Relaxed crystal structures

AsN4S4F5 (P21/m), relaxed in r2SCAN+D4:
{"group": "P2_1/m", "cell": {"a": 5.513, "b": 10.95, "c": 7.668, "beta": 108.84}, "sites": [["As", "2e", 0.1374, 0.25, 0.1453], ["N", "2e", 0.2814, 0.25, 0.9458], ["N", "2e", 0.7234, 0.25, 0.6218], ["N", "4f", 0.0864, 0.0751, 0.6974], ["S", "4f", 0.1937, 0.615, 0.4031], ["S", "4f", 0.339, 0.1219, 0.8495], ["F", "2e", 0.0174, 0.25, 0.3277], ["F", "4f", 0.0816, 0.6375, 0.968], ["F", "4f", 0.3567, 0.1361, 0.2521]]}

(NS2F4)(AsF6) (P21), relaxed in r2SCAN+D4:
{"group": "P2_1", "cell": {"a": 11.319, "b": 6.405, "c": 5.847, "beta": 91.23}, "sites": [["N", "2a", 0.7854, 0.25, 0.3487], ["S", "2a", 0.8905, 0.2545, 0.1821], ["S", "2a", 0.6511, 0.2456, 0.2781], ["F", "2a", 0.9771, 0.3954, 0.3243], ["F", "2a", 0.9539, 0.046, 0.2484], ["F", "2a", 0.6092, 0.4551, 0.3826], ["F", "2a", 0.6052, 0.1093, 0.4767], ["As", "2a", 0.7358, 0.7488, 0.897], ["F", "2a", 0.6955, 0.4861, 0.9345], ["F", "2a", 0.778, 1.0103, 0.8682], ["F", "2a", 0.8719, 0.6911, 0.0301], ["F", "2a", 0.5985, 0.7975, 0.7726], ["F", "2a", 0.68, 0.8118, 0.163], ["F", "2a", 0.7936, 0.6912, 0.635]]}

(NS2F4)(AsF6) (P21), relaxed in r2SCAN:
{"group": "P2_1", "cell": {"a": 11.35, "b": 6.359, "c": 6.228, "beta": 92.66}, "sites": [["N", "2a", 0.7878, 0.25, 0.343], ["S", "2a", 0.8918, 0.2522, 0.1888], ["S", "2a", 0.6536, 0.2407, 0.2742], ["F", "2a", 0.9793, 0.3944, 0.324], ["F", "2a", 0.9551, 0.0421, 0.2538], ["F", "2a", 0.6103, 0.4497, 0.3729], ["F", "2a", 0.6101, 0.1002, 0.4589], ["As", "2a", 0.7372, 0.7502, 0.9087], ["F", "2a", 0.6946, 0.488, 0.9473], ["F", "2a", 0.7817, 0.0119, 0.8813], ["F", "2a", 0.8769, 0.6861, 0.0217], ["F", "2a", 0.5973, 0.8085, 0.8028], ["F", "2a", 0.6925, 0.8133, 0.1647], ["F", "2a", 0.7842, 0.691, 0.6574]]}

(S2F3)(AsF6) (P21), relaxed in r2SCAN+D4:
{"group": "P2_1", "cell": {"a": 9.619, "b": 6.516, "c": 5.861, "beta": 91.98}, "sites": [["S", "2a", 0.673, 0.2456, 0.2677], ["S", "2a", 0.8816, 0.1935, 0.2848], ["F", "2a", 0.6696, 0.4637, 0.3755], ["F", "2a", 0.6186, 0.1412, 0.4869], ["F", "2a", 0.913, 0.299, 0.5276], ["As", "2a", 0.7383, 0.7748, 0.9215], ["F", "2a", 0.6838, 0.5206, 0.9155], ["F", "2a", 0.7913, 0.037, 0.9259], ["F", "2a", 0.8816, 0.7112, 0.0916], ["F", "2a", 0.5938, 0.8418, 0.7516], ["F", "2a", 0.6429, 0.8271, 0.1613], ["F", "2a", 0.8324, 0.7406, 0.6779]]}

(S2F3)(AsF6) (P1), relaxed in r2SCAN+D4:
{"group": "P1", "cell": {"a": 5.17, "b": 6.095, "c": 5.584, "alpha": 91.85, "beta": 82.31, "gamma": 93.73}, "sites": [["S", "1a", 0.34, 0.365, 0.523], ["S", "1a", 0.5221, 0.544, 0.77], ["F", "1a", 0.1317, 0.5165, 0.4471], ["F", "1a", 0.5405, 0.4147, 0.2948], ["F", "1a", 0.6598, 0.7315, 0.5984], ["As", "1a", 0.0328, 0.0013, 0.024], ["F", "1a", 0.2118, 0.2633, 0.9746], ["F", "1a", 0.2918, 0.9126, 0.1533], ["F", "1a", 0.9015, 0.1013, 0.3051], ["F", "1a", 0.8602, 0.7491, 0.0667], ["F", "1a", 0.784, 0.1067, 0.8941], ["F", "1a", 0.1764, 0.9154, 0.7413]]}

(N2S3)(AsF6)2 (C2), relaxed in r2SCAN+D4:
{"group": "C2", "cell": {"a": 9.263, "b": 16.109, "c": 5.649, "beta": 139.35}, "sites": [["S", "2a", 0, 0.0897, 0], ["N", "4c", 0.145, 0.0268, 0.0247], ["S", "4c", 0.1234, 0.9308, 0.0215], ["As", "2a", 0, 0.6734, 0], ["F", "2a", 0, 0.7839, 0], ["F", "2a", 0, 0.5663, 0], ["F", "4c", 0.2571, 0.6736, 1.1864], ["F", "4c", 0.1255, 0.6742, 0.4344], ["As", "2a", 0, 0.3511, 0], ["F", "4c", 0.0135, 0.2776, 0.2337], ["F", "4c", 0.0191, 0.4281, 0.2459], ["F", "4c", 0.2884, 0.3583, 0.332]]}

(S2F3)(As2F11) (P1), relaxed in r2SCAN+D4:
{"group": "P1", "cell": {"a": 5.264, "b": 6.776, "c": 8.205, "alpha": 69.85, "beta": 96.37, "gamma": 98.99}, "sites": [["S", "1a", 0.395, 0.257, 0.323], ["S", "1a", 0.6175, 0.3339, 0.5152], ["F", "1a", 0.2004, 0.4243, 0.2676], ["F", "1a", 0.5581, 0.373, 0.1617], ["F", "1a", 0.6889, 0.5785, 0.4112], ["As", "1a", 0.1003, -0.0099, -0.0166], ["As", "1a", 0.2071, 0.7361, 0.6699], ["F", "1a", 0.1732, 0.7804, 0.8803], ["F", "1a", 0.4553, -0.0491, 0.6225], ["F", "1a", -0.0397, 0.5334, 0.7318], ["F", "1a", 0.4325, 0.5788, 0.7864], ["F", "1a", 0.9938, 0.917, 0.5718], ["F", "1a", 0.2406, 0.6914, 0.4811], ["F", "1a", 0.2658, 0.1726, 0.817], ["F", "1a", 0.9457, 0.7727, 0.1308], ["F", "1a", 0.3863, 0.9397, 0.1034], ["F", "1a", 0.8232, 0.0179, 0.8528], ["F", "1a", 1.0463, 0.1674, 0.0794]]}

(NS2F2)(AsF6) (P21/m), relaxed in r2SCAN+D4:
{"group": "P2_1/m", "cell": {"a": 5.425, "b": 6.074, "c": 11.071, "beta": 91.53}, "sites": [["As", "2e", 0.1201, 0.25, 0.2516], ["N", "2e", 0.3594, 0.25, 0.7418], ["S", "2e", 0.3307, 0.25, 0.8766], ["S", "2e", 0.3406, 0.25, 0.6058], ["F", "2e", 0.3057, 0.25, 0.125], ["F", "2e", 0.3857, 0.25, 0.3444], ["F", "2e", 0.6005, 0.25, 0.9338], ["F", "2e", 0.6145, 0.25, 0.5608], ["F", "2e", 0.8572, 0.25, 0.1588], ["F", "2e", 0.9419, 0.25, 0.3797], ["F", "4f", 0.1211, 0.5356, 0.251]]}

(N2S3)(AsF6)2 (P1), relaxed in r2SCAN+D4:
{"group": "P1", "cell": {"a": 8.485, "b": 9.559, "c": 5.841, "alpha": 110.11, "beta": 115.47, "gamma": 118.39}, "sites": [["S", "1a", 0.91, 0.09, 0], ["N", "1a", 0.1095, 0.1439, -0.0206], ["N", "1a", 0.7775, 0.8626, 0.898], ["S", "1a", 0.1371, -0.0104, -0.1215], ["S", "1a", 0.8546, 0.7512, 0.8111], ["As", "1a", 0.3589, 0.7165, 0.0064], ["F", "1a", 0.1001, 0.6813, -0.208], ["F", "1a", 0.6253, 0.7665, 0.2413], ["F", "1a", 0.5501, 0.9554, 0.0991], ["F", "1a", 0.1674, 0.4792, 0.9129], ["F", "1a", 0.4464, 0.8669, 0.3938], ["F", "1a", 0.2661, 0.5681, 0.6177], ["As", "1a", 0.6032, 0.3518, -0.1259], ["F", "1a", 0.7225, 0.2721, 0.0378], ["F", "1a", 0.6285, 0.2846, 0.5859], ["F", "1a", 0.5634, 0.414, 0.1503], ["F", "1a", 0.4731, 0.4269, 0.7007], ["F", "1a", 0.9068, 0.6222, 0.1905], ["F", "1a", 0.2859, 0.0855, 0.5537]]}

(NS2F4)(AsF6) (P1), relaxed in r2SCAN+D4:
{"group": "P1", "cell": {"a": 6.7, "b": 6.495, "c": 5.515, "alpha": 90.92, "beta": 72.75, "gamma": 64.08}, "sites": [["N", "1a", 0.097, 0.202, 0.325], ["S", "1a", 0.3366, 0.0937, 0.0981], ["S", "1a", 0.8466, 0.3054, 0.3025], ["F", "1a", 0.4787, 0.1654, 0.228], ["F", "1a", 0.4467, 0.8372, 0.1435], ["F", "1a", 0.7355, 0.5605, 0.4413], ["F", "1a", 0.723, 0.2252, 0.5381], ["As", "1a", 0.086, 0.6995, 0.8547], ["F", "1a", 0.9953, 0.4823, 0.9029], ["F", "1a", 0.1748, 0.918, 0.8131], ["F", "1a", 0.3307, 0.5252, 0.9378], ["F", "1a", 0.836, 0.868, 0.7796], ["F", "1a", 0.9325, 0.8283, 0.1765], ["F", "1a", 0.2421, 0.578, 0.5351]]}

(S3F3)(AsF6) (Cm), relaxed in r2SCAN+D4:
{"group": "Cm", "cell": {"a": 8.761, "b": 8.248, "c": 5.911, "beta": 98.12}, "sites": [["As", "2a", 0, 0, 0], ["S", "2a", 0.482, 0, 0.2843], ["S", "4b", 0.3776, 0.2025, 0.3765], ["F", "2a", 0.0731, 0, 0.2894], ["F", "2a", 0.1855, 0, 0.9333], ["F", "2a", 0.6468, 0, 0.4527], ["F", "2a", 0.8135, 0, 0.07], ["F", "2a", 0.9271, 0, 0.713], ["F", "4b", 0.3123, 0.1591, 0.6061], ["F", "4b", 0.4991, 0.2867, 0.0066]]}

(N2S3)(AsF6)2 (P1), relaxed in r2SCAN+D4:
{"group": "P1", "cell": {"a": 8.956, "b": 6.939, "c": 7.222, "alpha": 62.35, "beta": 81.91, "gamma": 52.22}, "sites": [["S", "1a", 0.842, 0.209, 0.931], ["N", "1a", 0.04, 0.1577, 0.9378], ["N", "1a", 0.8994, 0.9161, 0.115], ["S", "1a", 0.227, 0.8815, 0.1018], ["S", "1a", 0.1059, 0.6752, 0.253], ["As", "1a", 0.2816, 0.4514, 0.8013], ["F", "1a", 0.5053, 0.3012, 0.9278], ["F", "1a", 0.0576, 0.6069, 0.6716], ["F", "1a", 0.1936, 0.7653, 0.7824], ["F", "1a", 0.3702, 0.136, 0.8248], ["F", "1a", 0.2141, 0.3628, 0.0485], ["F", "1a", 0.3474, 0.5398, 0.5531], ["As", "1a", 0.7647, 0.4311, 0.337], ["F", "1a", 0.5616, 0.7345, 0.3291], ["F", "1a", 0.9688, 0.1224, 0.3444], ["F", "1a", 0.9115, 0.4447, 0.4568], ["F", "1a", 0.6192, 0.4083, 0.2211], ["F", "1a", 0.7844, 0.6129, 0.0849], ["F", "1a", 0.7515, 0.2319, 0.5881]]}

(S4)(AsF6)2 (P-1), relaxed in r2SCAN+D4:
{"group": "P-1", "cell": {"a": 9.444, "b": 9.03, "c": 5.342, "alpha": 67.42, "beta": 79.78, "gamma": 129.43}, "sites": [["S", "2i", 0.1513, 0.1437, 0.0634], ["S", "2i", 0.0948, 0.9278, -0.0436], ["As", "2i", 0.67, 0.3652, -0.0692], ["F", "2i", 0.9357, 0.6564, -0.2186], ["F", "2i", 0.3992, 0.088, 0.0749], ["F", "2i", 0.7009, 0.2039, 0.1478], ["F", "2i", 0.6426, 0.5366, 0.7063], ["F", "2i", 0.7977, 0.418, 0.5816], ["F", "2i", 0.5426, 0.3214, 0.2736]]}

(N2S3)(AsF6)2 (P1), relaxed in r2SCAN+D4:
{"group": "P1", "cell": {"a": 9.159, "b": 9.235, "c": 5.577, "alpha": 62.88, "beta": 77.09, "gamma": 123.63}, "sites": [["S", "1a", 0.146, 0.001, 0.99], ["N", "1a", 0.0457, 0.0727, 0.119], ["N", "1a", 0.9958, 0.882, 0.8999], ["S", "1a", 0.8533, 0.0239, 0.1239], ["S", "1a", 0.8043, 0.8523, 0.9475], ["As", "1a", 0.6343, 0.3487, 0.9653], ["F", "1a", 0.9238, 0.6315, 0.6706], ["F", "1a", 0.3393, 0.0781, 0.2587], ["F", "1a", 0.6707, 0.191, 0.2006], ["F", "1a", 0.5963, 0.5122, 0.7242], ["F", "1a", 0.6723, 0.3013, 0.7044], ["F", "1a", 0.5906, 0.4001, 0.2247], ["As", "1a", 0.2602, 0.5855, 0.1661], ["F", "1a", 0.0155, 0.3261, 0.2974], ["F", "1a", 0.5084, 0.8366, 1.0513], ["F", "1a", 0.2199, 0.7539, 0.9845], ["F", "1a", 0.3028, 0.416, 0.3593], ["F", "1a", 0.0992, 0.4751, 0.5698], ["F", "1a", 0.4258, 0.6909, 0.7735]]}

(N2S3)(AsF6)2 (P1), relaxed in r2SCAN+D3:
{"group": "P1", "cell": {"a": 9.163, "b": 9.226, "c": 5.567, "alpha": 62.97, "beta": 77.03, "gamma": 123.65}, "sites": [["S", "1a", 0.146, 0.001, 0.99], ["N", "1a", 0.046, 0.073, 0.1193], ["N", "1a", 0.9953, 0.8815, 0.9005], ["S", "1a", 0.8535, 0.0241, 0.1248], ["S", "1a", 0.8038, 0.8518, 0.9488], ["As", "1a", 0.6339, 0.3479, 0.9664], ["F", "1a", 0.9233, 0.6311, 0.6718], ["F", "1a", 0.339, 0.077, 0.2598], ["F", "1a", 0.6704, 0.1904, 0.2019], ["F", "1a", 0.5959, 0.5113, 0.7253], ["F", "1a", 0.6727, 0.301, 0.7044], ["F", "1a", 0.5895, 0.399, 0.2268], ["As", "1a", 0.2597, 0.5851, 0.1662], ["F", "1a", 0.0143, 0.3251, 0.2989], ["F", "1a", 0.5084, 0.8366, 0.05], ["F", "1a", 0.2193, 0.7534, 0.9846], ["F", "1a", 0.3022, 0.4153, 0.3593], ["F", "1a", 0.0994, 0.4753, 0.5703], ["F", "1a", 0.4244, 0.6895, 0.7733]]}
